Relaxed structures: P21/c Bi2O3(11-1) on P63/mmc GaSe(0001)

1 cell of Bi2O3(11-1) on 6 of GaSe(0001), with [101] along [11-20]; the film is strained by +3.0% and −1.9% in the plane and −0.4% along its normal. The learned potential PET-MAD placed the film on the substrate, for up to three pairs of terminations. DFT then relaxed up to 6 Å on each side of the interface, with the rest of the substrate held and the rest of the film rigid, and the same atoms of each slab alone.

The interface (40 Bi, 36 Ga, 60 O and 36 Se atoms), relaxed in r2SCAN+rVV10:
172
Lattice="-7.515 0 0 1.8787 -9.7623 0 0 0 57.6" pbc="T T F"
Se -5.637 -7.59 6.636
Se -1.88 -7.59 6.636
Se -3.758 -4.335 6.636
Se -0.001 -4.335 6.636
Se -5.637 -1.081 6.636
Se -1.88 -1.081 6.636
Ga -3.76 -8.675 7.799
Ga -0.002 -8.675 7.799
Ga -5.638 -5.421 7.799
Ga -1.881 -5.421 7.799
Ga -3.76 -2.167 7.799
Ga -0.002 -2.167 7.799
Ga -3.756 -8.678 10.24
Ga 0.001 -8.678 10.24
Ga -5.635 -5.424 10.24
Ga -1.878 -5.424 10.24
Ga -3.756 -2.17 10.24
Ga 0.001 -2.17 10.24
Se -5.636 -7.593 11.401
Se -1.879 -7.593 11.401
Se -3.757 -4.339 11.401
Se 0 -4.339 11.401
Se -5.636 -1.085 11.401
Se -1.879 -1.085 11.401
Se -3.758 -8.678 14.661
Se 0 -8.678 14.661
Se -5.636 -5.423 14.661
Se -1.879 -5.423 14.661
Se -3.758 -2.169 14.661
Se 0 -2.169 14.661
Ga -5.636 -7.593 15.82
Ga -1.879 -7.593 15.82
Ga -3.757 -4.339 15.82
Ga 0 -4.339 15.82
Ga -5.636 -1.085 15.82
Ga -1.879 -1.085 15.82
Ga -5.636 -7.593 18.254
Ga -1.879 -7.593 18.254
Ga -3.757 -4.339 18.254
Ga 0 -4.339 18.254
Ga -5.636 -1.085 18.254
Ga -1.879 -1.085 18.254
Se -3.758 -8.678 19.413
Se 0 -8.678 19.413
Se -5.636 -5.423 19.413
Se -1.879 -5.423 19.413
Se -3.758 -2.169 19.413
Se 0 -2.169 19.413
Se -5.636 -7.593 22.673
Se -1.879 -7.593 22.673
Se -3.757 -4.339 22.673
Se 0 -4.339 22.673
Se -5.636 -1.085 22.673
Se -1.879 -1.085 22.673
Ga -3.759 -8.676 23.827
Ga 0.003 -8.671 23.83
Ga -1.879 -5.416 23.836
Ga -3.761 -2.176 23.818
Ga 0.002 -2.174 23.824
Ga -5.636 -5.423 23.855
Ga -3.775 -2.206 26.24
Ga -3.776 -8.654 26.254
Ga 0.031 -8.652 26.259
Ga -5.636 -5.444 26.306
Ga -1.866 -5.394 26.272
Ga 0.014 -2.216 26.254
Se -1.892 -1.097 27.344
Se -1.872 -7.583 27.391
Se -5.631 -1.089 27.395
Se -5.628 -7.609 27.471
Se -3.754 -4.343 27.457
Se 0.006 -4.346 27.475
O 0.317 -8.684 30.246
Bi -1.579 -9.754 30.359
Bi -0.23 -1.183 30.441
O -5.352 -6.078 30.503
O -2.448 -1.726 30.875
Bi -3.259 -6.624 30.955
O 0.179 -3.182 30.992
O -5.652 -0.54 31.068
O -0.941 -6.195 31.516
Bi -5.183 -3.754 31.499
Bi 0.902 -7.277 31.734
O -3.302 -4.926 32.107
O -1.584 -9.502 32.537
O -0.45 -0.592 32.515
Bi -0.915 -4.373 32.639
O -3.977 -7.679 32.656
O -6.286 -4.909 32.928
Bi -5.672 -0.173 33.133
O -4.874 -2.377 33.315
Bi -2.305 -1.441 33.318
Bi -3.928 -6.51 34.642
O -1.515 -5.537 34.584
Bi -0.635 -7.761 34.776
O -0.054 -2.948 34.926
O -2.145 -0.206 35.13
O -2.844 -8.239 35.21
Bi -5.353 -3.512 35.181
O -5.885 -7.309 35.438
O -3.085 -3.057 35.851
Bi -7.345 -0.692 36.033
Bi -1.196 -4.161 36.264
O -5.454 -1.789 36.45
O -0.774 -7.307 36.859
O -3.815 -6.374 37.087
Bi -3.179 -1.337 37.124
O -6.437 -4.649 37.173
O -0.975 -1.906 37.376
Bi -6.004 -6.823 37.54
Bi -2.686 -8.085 37.679
O -5.156 -9.125 37.798
O -3.717 -2.474 38.956
Bi -6.182 -3.518 39.072
Bi -2.864 -4.781 39.212
O -0.374 -9.699 39.379
O -2.433 -6.953 39.578
Bi -0.046 -0.502 39.636
O -5.051 -5.229 39.665
O -0.578 -4.3 39.894
O -5.293 -0.047 40.307
Bi -0.158 -7.444 40.489
Bi -3.403 -1.151 40.72
O -5.783 -8.542 40.905
O -2.982 -4.298 41.314
O -6.022 -3.364 41.542
Bi -3.507 -8.09 41.579
O -1.129 -1.64 41.628
O -1.303 -8.659 41.831
Bi -0.697 -3.814 41.995
Bi -4.894 -5.076 42.135
O 0.151 -6.115 42.253
O -4.046 -9.227 43.411
Bi -0.875 -0.508 43.527
Bi -5.071 -1.772 43.667
O -2.582 -6.689 43.835
O -4.641 -3.943 44.034
Bi -0.375 -7.255 44.091
O 0.256 -2.219 44.12
O -2.785 -1.29 44.349
O -5.622 -6.799 44.762
Bi -2.366 -4.435 44.944
Bi -3.732 -7.904 45.175
O -0.476 -5.532 45.361
O -5.189 -1.288 45.77
Bi -5.715 -5.08 46.035
O -0.715 -0.355 45.998
O -1.458 -8.392 46.084
O -3.504 -5.643 46.28
Bi -2.935 -0.843 46.432
O -2.02 -3.049 46.613
Bi 0.356 -2.084 46.571
Bi -1.238 -7.176 47.924
O -6.214 -6.249 47.882
Bi -5.372 -8.419 48.105
O -4.777 -3.712 48.253
Bi -2.623 -4.231 48.561
O -7.111 -0.933 48.562
O -0.087 -8.867 48.699
O -3.123 -7.987 48.737
O -0.283 -3.696 49.106
Bi -4.468 -1.319 49.478
O -2.603 -2.384 49.644
Bi -5.866 -4.83 49.709
O -5.429 -8.05 50.174
O -3.721 -5.415 50.211
Bi -0.316 -1.992 50.259
O -1.104 -6.898 50.391
O -5.73 -2.544 50.675
Bi -3.32 -7.407 50.814
Bi -0.102 -8.649 50.874
O -2.018 -9.675 50.962

The strained slab of P21/c Bi2O3(11-1) alone (40 Bi and 60 O atoms), relaxed in r2SCAN+rVV10:
100
Lattice="-7.515 0 0 1.8787 -9.7623 0 0 0 34.56" pbc="T T F"
O 0.323 -8.706 6.925
Bi -1.573 -9.751 7.001
Bi -0.24 -1.221 7.068
O -5.35 -6.093 7.222
O -2.453 -1.731 7.49
Bi -3.259 -6.632 7.646
O 0.168 -3.199 7.675
O -5.657 -0.568 7.71
O -0.944 -6.224 8.238
Bi -5.198 -3.785 8.187
Bi 0.9 -7.312 8.419
O -3.302 -4.939 8.806
O -0.454 -0.617 9.138
O -1.597 -9.518 9.169
O -3.971 -7.698 9.336
Bi -0.918 -4.389 9.332
O -6.291 -4.914 9.634
Bi -5.691 -0.205 9.773
O -4.872 -2.388 9.995
Bi -2.313 -1.448 9.966
Bi -3.932 -6.531 11.317
O -1.516 -5.554 11.27
Bi -0.642 -7.774 11.452
O -0.054 -2.96 11.607
O -2.147 -0.23 11.78
O -2.843 -8.256 11.887
Bi -5.353 -3.529 11.858
O -5.885 -7.327 12.116
O -3.085 -3.074 12.529
Bi -7.344 -0.709 12.711
Bi -1.195 -4.178 12.942
O -5.454 -1.807 13.127
O -0.774 -7.325 13.536
O -3.814 -6.392 13.765
Bi -3.178 -1.355 13.801
O -6.436 -4.667 13.85
O -0.974 -1.924 14.053
Bi -6.003 -6.841 14.218
Bi -2.686 -8.103 14.357
O -5.156 -9.142 14.476
O -3.717 -2.492 15.633
Bi -6.182 -3.535 15.749
Bi -2.863 -4.799 15.889
O -0.374 -9.717 16.057
O -2.433 -6.97 16.256
O -5.051 -5.247 16.343
Bi -0.045 -0.52 16.314
O -0.577 -4.317 16.571
O -5.292 -0.064 16.984
Bi -0.158 -7.462 17.166
Bi -3.403 -1.169 17.397
O -5.783 -8.559 17.583
O -2.982 -4.315 17.992
O -6.022 -3.382 18.22
Bi -3.507 -8.107 18.256
O -1.129 -1.657 18.306
O -1.303 -8.676 18.508
Bi -0.696 -3.831 18.673
Bi -4.893 -5.093 18.812
O 0.151 -6.133 18.931
O -4.046 -9.245 20.089
Bi -0.875 -0.526 20.205
Bi -5.071 -1.789 20.344
O -2.581 -6.707 20.512
O -4.64 -3.961 20.711
Bi -0.374 -7.272 20.769
O 0.257 -2.237 20.798
O -2.785 -1.308 21.027
O -5.621 -6.817 21.439
Bi -2.366 -4.452 21.622
Bi -3.732 -7.921 21.853
O -0.476 -5.55 22.038
O -5.189 -1.306 22.447
Bi -5.715 -5.098 22.712
O -0.715 -0.372 22.675
O -1.458 -8.41 22.761
O -3.503 -5.661 22.958
Bi -2.935 -0.861 23.11
Bi 0.357 -2.102 23.248
O -2.02 -3.066 23.29
Bi -1.238 -7.193 24.601
O -6.214 -6.267 24.559
Bi -5.371 -8.436 24.782
O -4.776 -3.729 24.931
Bi -2.622 -4.248 25.238
O -7.111 -0.95 25.24
O -0.087 -8.884 25.376
O -3.123 -8.005 25.414
O -0.282 -3.714 25.783
Bi -4.468 -1.337 26.156
O -2.603 -2.402 26.321
Bi -5.866 -4.847 26.386
O -5.429 -8.068 26.851
O -3.721 -5.433 26.889
Bi -0.316 -2.009 26.937
O -1.103 -6.916 27.068
O -5.73 -2.562 27.352
Bi -3.319 -7.424 27.492
O -2.017 -9.693 27.64
Bi -0.101 -8.666 27.551
